Relaxed structures from a DFT study of the etch step *CuF + *F → CuF2(g) (the Cu is an adatom, and takes F from the terrace) on Cu(111) with 1.1 F per nm² on its terrace

They can include metastable forms and reference structures, such as a clean host or a free molecule. Learned potentials proposed many of the starting structures, and made any amorphous part.

A slab (Cu65F2), relaxed in r2SCAN+rVV10 with the first 32 atoms held:
67
Lattice="10.07 0 0 -5.035 8.7209 0 0 0 22.5" pbc="T T F"
Cu 0 1.454 6
Cu 2.518 1.454 6
Cu 5.035 1.454 6
Cu 7.553 1.454 6
Cu -1.259 3.634 6
Cu 1.259 3.634 6
Cu 3.776 3.634 6
Cu 6.294 3.634 6
Cu -2.517 5.814 6
Cu 0 5.814 6
Cu 2.517 5.814 6
Cu 5.035 5.814 6
Cu -3.776 7.994 6
Cu -1.259 7.994 6
Cu 1.259 7.994 6
Cu 3.776 7.994 6
Cu 1.259 0.727 8.056
Cu 3.776 0.727 8.056
Cu 6.294 0.727 8.056
Cu 8.811 0.727 8.056
Cu 0 2.907 8.056
Cu 2.517 2.907 8.056
Cu 5.035 2.907 8.056
Cu 7.552 2.907 8.056
Cu -1.259 5.087 8.056
Cu 1.259 5.087 8.056
Cu 3.776 5.087 8.056
Cu 6.294 5.087 8.056
Cu -2.518 7.267 8.056
Cu 0 7.267 8.056
Cu 2.518 7.267 8.056
Cu 5.035 7.267 8.056
Cu 2.498 0.005 10.113
Cu 10.063 0.008 10.114
Cu 1.257 2.199 10.115
Cu 3.778 2.179 10.093
Cu 6.286 2.178 10.09
Cu 8.802 2.182 10.099
Cu 0 4.348 10.078
Cu 2.511 4.344 10.07
Cu 5.026 4.379 10.124
Cu 7.551 4.358 10.098
Cu -1.273 6.552 10.071
Cu 1.253 6.558 10.086
Cu 3.79 6.557 10.092
Cu 6.281 6.554 10.111
Cu 0.019 8.711 10.133
Cu 2.506 8.701 10.165
Cu -0.076 5.801 12.035
Cu 2.556 5.782 12.009
Cu -0.002 1.511 12.118
Cu 2.516 1.483 12.133
Cu 5.027 1.46 12.134
Cu 7.538 1.479 12.135
Cu 3.759 3.616 12.149
Cu 6.294 3.618 12.131
Cu -2.516 5.801 12.102
Cu -1.274 8.005 12.117
Cu -1.264 3.638 12.159
Cu 1.251 3.675 12.245
Cu 5.045 5.747 12.177
Cu -3.727 8.045 12.178
Cu 3.737 8.047 12.173
Cu 1.232 7.977 12.32
F 5.02 7.27 13.55
Cu 1.26 5.525 13.914
F 1.311 7.398 14.264

A slab (Cu65F2), relaxed in r2SCAN+rVV10 with the first 32 atoms held:
67
Lattice="10.07 0 0 -5.035 8.7209 0 0 0 22.5" pbc="T T F"
Cu 0 1.454 6
Cu 2.518 1.454 6
Cu 5.035 1.454 6
Cu 7.553 1.454 6
Cu -1.259 3.634 6
Cu 1.259 3.634 6
Cu 3.776 3.634 6
Cu 6.294 3.634 6
Cu -2.517 5.814 6
Cu 0 5.814 6
Cu 2.517 5.814 6
Cu 5.035 5.814 6
Cu -3.776 7.994 6
Cu -1.259 7.994 6
Cu 1.259 7.994 6
Cu 3.776 7.994 6
Cu 1.259 0.727 8.056
Cu 3.776 0.727 8.056
Cu 6.294 0.727 8.056
Cu 8.811 0.727 8.056
Cu 0 2.907 8.056
Cu 2.517 2.907 8.056
Cu 5.035 2.907 8.056
Cu 7.552 2.907 8.056
Cu -1.259 5.087 8.056
Cu 1.259 5.087 8.056
Cu 3.776 5.087 8.056
Cu 6.294 5.087 8.056
Cu -2.518 7.267 8.056
Cu 0 7.267 8.056
Cu 2.518 7.267 8.056
Cu 5.035 7.267 8.056
Cu 0.009 0.002 10.107
Cu 2.516 0.005 10.122
Cu 5.028 0.012 10.093
Cu 7.546 0.005 10.091
Cu -1.248 2.176 10.116
Cu 1.255 2.156 10.085
Cu 3.754 2.19 10.14
Cu 6.283 2.191 10.09
Cu -0.015 4.381 10.104
Cu 2.52 4.362 10.057
Cu 5.019 4.358 10.106
Cu 7.538 4.361 10.088
Cu -1.241 6.526 10.144
Cu 1.235 6.54 10.113
Cu -3.775 6.554 10.123
Cu 3.788 6.551 10.064
Cu 1.246 3.604 12.008
Cu 2.566 5.859 12.033
Cu 5.039 1.472 12.135
Cu 7.522 1.464 12.132
Cu -1.295 3.639 12.119
Cu 6.273 3.639 12.133
Cu -2.52 5.794 12.136
Cu -1.227 7.989 12.119
Cu 1.256 8.022 12.124
Cu 3.749 7.996 12.096
Cu -0.075 1.48 12.167
Cu 2.574 1.488 12.211
Cu 3.751 3.672 12.245
Cu 5.028 5.806 12.152
Cu -3.772 7.925 12.176
Cu 0.012 5.807 12.332
F 1.216 0.713 13.556
Cu 2.139 4.579 13.92
F 0.505 5.493 14.28

A slab (Cu65F2), relaxed in r2SCAN+rVV10 with the first 32 atoms held:
67
Lattice="10.07 0 0 -5.035 8.7209 0 0 0 22.5" pbc="T T F"
Cu 0 1.454 6
Cu 2.518 1.454 6
Cu 5.035 1.454 6
Cu 7.553 1.454 6
Cu -1.259 3.634 6
Cu 1.259 3.634 6
Cu 3.776 3.634 6
Cu 6.294 3.634 6
Cu -2.517 5.814 6
Cu 0 5.814 6
Cu 2.517 5.814 6
Cu 5.035 5.814 6
Cu -3.776 7.994 6
Cu -1.259 7.994 6
Cu 1.259 7.994 6
Cu 3.776 7.994 6
Cu 1.259 0.727 8.056
Cu 3.776 0.727 8.056
Cu 6.294 0.727 8.056
Cu 8.811 0.727 8.056
Cu 0 2.907 8.056
Cu 2.517 2.907 8.056
Cu 5.035 2.907 8.056
Cu 7.552 2.907 8.056
Cu -1.259 5.087 8.056
Cu 1.259 5.087 8.056
Cu 3.776 5.087 8.056
Cu 6.294 5.087 8.056
Cu -2.518 7.267 8.056
Cu 0 7.267 8.056
Cu 2.518 7.267 8.056
Cu 5.035 7.267 8.056
Cu 2.519 0.018 10.107
Cu -1.255 2.187 10.096
Cu 1.272 2.178 10.112
Cu 3.769 2.18 10.054
Cu 6.295 2.202 10.105
Cu 7.526 4.348 10.149
Cu -0.013 4.356 10.1
Cu 2.497 4.385 10.079
Cu 5.049 4.372 10.127
Cu -1.271 6.545 10.096
Cu 1.259 6.535 10.106
Cu 3.772 6.541 10.121
Cu 6.282 6.544 10.115
Cu -0.003 8.708 10.06
Cu 2.524 8.718 10.112
Cu 5.028 8.719 10.117
Cu 5.035 1.39 12.03
Cu 3.707 3.65 12.014
Cu 0.014 1.47 12.134
Cu 7.561 1.458 12.115
Cu -1.26 3.633 12.141
Cu 1.236 3.632 12.15
Cu -2.51 5.827 12.137
Cu -0.024 5.814 12.128
Cu -3.741 8.035 12.122
Cu 1.23 7.999 12.103
Cu 2.454 5.807 12.173
Cu 5.078 5.824 12.17
Cu -1.262 7.994 12.156
Cu 3.777 8.052 12.185
Cu 2.546 1.478 12.256
Cu 6.28 3.618 12.316
F 3.779 6.525 13.583
Cu 4.175 2.422 13.923
F 5.779 3.394 14.264

A slab (Cu65F2), relaxed in r2SCAN+rVV10 with the first 32 atoms held:
67
Lattice="10.07 0 0 -5.035 8.7209 0 0 0 20" pbc="T T F"
Cu 0 1.454 6
Cu 2.518 1.454 6
Cu 5.035 1.454 6
Cu 7.553 1.454 6
Cu -1.259 3.634 6
Cu 1.259 3.634 6
Cu 3.776 3.634 6
Cu 6.294 3.634 6
Cu -2.517 5.814 6
Cu 0 5.814 6
Cu 2.517 5.814 6
Cu 5.035 5.814 6
Cu -3.776 7.994 6
Cu -1.259 7.994 6
Cu 1.259 7.994 6
Cu 3.776 7.994 6
Cu 1.259 0.727 8.056
Cu 3.776 0.727 8.056
Cu 6.294 0.727 8.056
Cu 8.811 0.727 8.056
Cu 0 2.907 8.056
Cu 2.517 2.907 8.056
Cu 5.035 2.907 8.056
Cu 7.552 2.907 8.056
Cu -1.259 5.087 8.056
Cu 1.259 5.087 8.056
Cu 3.776 5.087 8.056
Cu 6.294 5.087 8.056
Cu -2.518 7.267 8.056
Cu 0 7.267 8.056
Cu 2.518 7.267 8.056
Cu 5.035 7.267 8.056
Cu 2.497 0.005 10.114
Cu 10.062 0.01 10.115
Cu 1.256 2.199 10.114
Cu 3.777 2.179 10.094
Cu 6.285 2.179 10.09
Cu 8.8 2.182 10.1
Cu 0 4.347 10.078
Cu 2.51 4.343 10.07
Cu 5.025 4.38 10.125
Cu 7.549 4.359 10.098
Cu -1.273 6.552 10.071
Cu 1.252 6.558 10.086
Cu 3.79 6.559 10.092
Cu 6.281 6.554 10.11
Cu 0.019 8.711 10.134
Cu 2.506 8.701 10.164
Cu -0.076 5.802 12.037
Cu 2.557 5.783 12.007
Cu -0.003 1.511 12.119
Cu 2.515 1.482 12.135
Cu 5.026 1.46 12.134
Cu 7.538 1.479 12.137
Cu 3.759 3.617 12.149
Cu 6.293 3.619 12.132
Cu -2.516 5.801 12.102
Cu -1.275 8.004 12.117
Cu -1.265 3.638 12.16
Cu 1.251 3.675 12.243
Cu 5.047 5.748 12.176
Cu -3.728 8.042 12.177
Cu 3.735 8.048 12.173
Cu 1.23 7.978 12.32
F 5.016 7.269 13.551
Cu 1.263 5.525 13.912
F 1.317 7.398 14.265

A slab (Cu65F2), relaxed in r2SCAN+rVV10 with the first 32 atoms held:
67
Lattice="10.07 0 0 -5.035 8.7209 0 0 0 20" pbc="T T F"
Cu 0 1.454 6
Cu 2.518 1.454 6
Cu 5.035 1.454 6
Cu 7.553 1.454 6
Cu -1.259 3.634 6
Cu 1.259 3.634 6
Cu 3.776 3.634 6
Cu 6.294 3.634 6
Cu -2.517 5.814 6
Cu 0 5.814 6
Cu 2.517 5.814 6
Cu 5.035 5.814 6
Cu -3.776 7.994 6
Cu -1.259 7.994 6
Cu 1.259 7.994 6
Cu 3.776 7.994 6
Cu 1.259 0.727 8.056
Cu 3.776 0.727 8.056
Cu 6.294 0.727 8.056
Cu 8.811 0.727 8.056
Cu 0 2.907 8.056
Cu 2.517 2.907 8.056
Cu 5.035 2.907 8.056
Cu 7.552 2.907 8.056
Cu -1.259 5.087 8.056
Cu 1.259 5.087 8.056
Cu 3.776 5.087 8.056
Cu 6.294 5.087 8.056
Cu -2.518 7.267 8.056
Cu 0 7.267 8.056
Cu 2.518 7.267 8.056
Cu 5.035 7.267 8.056
Cu 2.513 0.01 10.09
Cu 5.027 0.01 10.09
Cu 1.25 2.18 10.094
Cu 3.77 2.204 10.13
Cu 6.289 2.18 10.094
Cu 8.805 2.183 10.097
Cu -0.006 4.366 10.093
Cu 2.523 4.353 10.11
Cu 5.017 4.353 10.11
Cu 7.546 4.366 10.093
Cu -3.778 6.548 10.084
Cu -1.265 6.549 10.09
Cu 1.248 6.547 10.084
Cu 3.77 6.555 10.1
Cu 2.526 8.713 10.131
Cu 5.014 8.713 10.131
Cu -0.007 1.469 12.129
Cu 2.502 1.451 12.127
Cu 5.035 1.45 12.128
Cu 7.543 1.469 12.13
Cu -1.267 3.641 12.133
Cu 1.227 3.632 12.122
Cu 6.309 3.632 12.123
Cu -2.513 5.819 12.127
Cu -0.02 5.82 12.127
Cu 2.464 5.824 12.074
Cu 5.073 5.823 12.074
Cu -3.757 8.002 12.124
Cu -1.267 8.002 12.131
Cu 1.223 8.002 12.125
Cu 3.769 3.637 12.247
Cu 3.768 8.003 12.252
Cu 3.768 5.815 14.169
F 3.769 4.013 14.266
F 3.769 7.618 14.27

A slab (Cu65F2), relaxed in r2SCAN+rVV10 with the first 32 atoms held:
67
Lattice="10.07 0 0 -5.035 8.7209 0 0 0 20" pbc="T T F"
Cu 0 1.454 6
Cu 2.518 1.454 6
Cu 5.035 1.454 6
Cu 7.553 1.454 6
Cu -1.259 3.634 6
Cu 1.259 3.634 6
Cu 3.776 3.634 6
Cu 6.294 3.634 6
Cu -2.517 5.814 6
Cu 0 5.814 6
Cu 2.517 5.814 6
Cu 5.035 5.814 6
Cu -3.776 7.994 6
Cu -1.259 7.994 6
Cu 1.259 7.994 6
Cu 3.776 7.994 6
Cu 1.259 0.727 8.056
Cu 3.776 0.727 8.056
Cu 6.294 0.727 8.056
Cu 8.811 0.727 8.056
Cu 0 2.907 8.056
Cu 2.517 2.907 8.056
Cu 5.035 2.907 8.056
Cu 7.552 2.907 8.056
Cu -1.259 5.087 8.056
Cu 1.259 5.087 8.056
Cu 3.776 5.087 8.056
Cu 6.294 5.087 8.056
Cu -2.518 7.267 8.056
Cu 0 7.267 8.056
Cu 2.518 7.267 8.056
Cu 5.035 7.267 8.056
Cu -0.004 0.007 10.094
Cu 2.507 -0.001 10.09
Cu 5.025 0.002 10.09
Cu 7.545 0.003 10.093
Cu 1.255 2.203 10.131
Cu 3.77 2.178 10.084
Cu 6.286 2.184 10.093
Cu 8.805 2.185 10.097
Cu -2.52 4.365 10.094
Cu 0.011 4.357 10.131
Cu 2.501 4.358 10.101
Cu 5.032 4.38 10.11
Cu -1.271 6.543 10.09
Cu 1.247 6.547 10.084
Cu 3.786 6.54 10.111
Cu 6.27 6.535 10.131
Cu 2.52 1.433 12.125
Cu 5.032 1.447 12.127
Cu -0.017 1.452 12.129
Cu 7.542 1.457 12.134
Cu -1.278 3.635 12.13
Cu 3.786 3.596 12.074
Cu 6.303 3.622 12.123
Cu -2.515 5.816 12.128
Cu -0.025 5.841 12.125
Cu 2.481 5.855 12.074
Cu -3.782 8.009 12.127
Cu -1.269 7.997 12.131
Cu 1.244 8.009 12.128
Cu 3.762 8.022 12.122
Cu 5.029 5.82 12.247
Cu 1.246 3.637 12.252
Cu 3.127 4.722 14.169
F 1.569 3.818 14.272
F 4.685 5.625 14.266
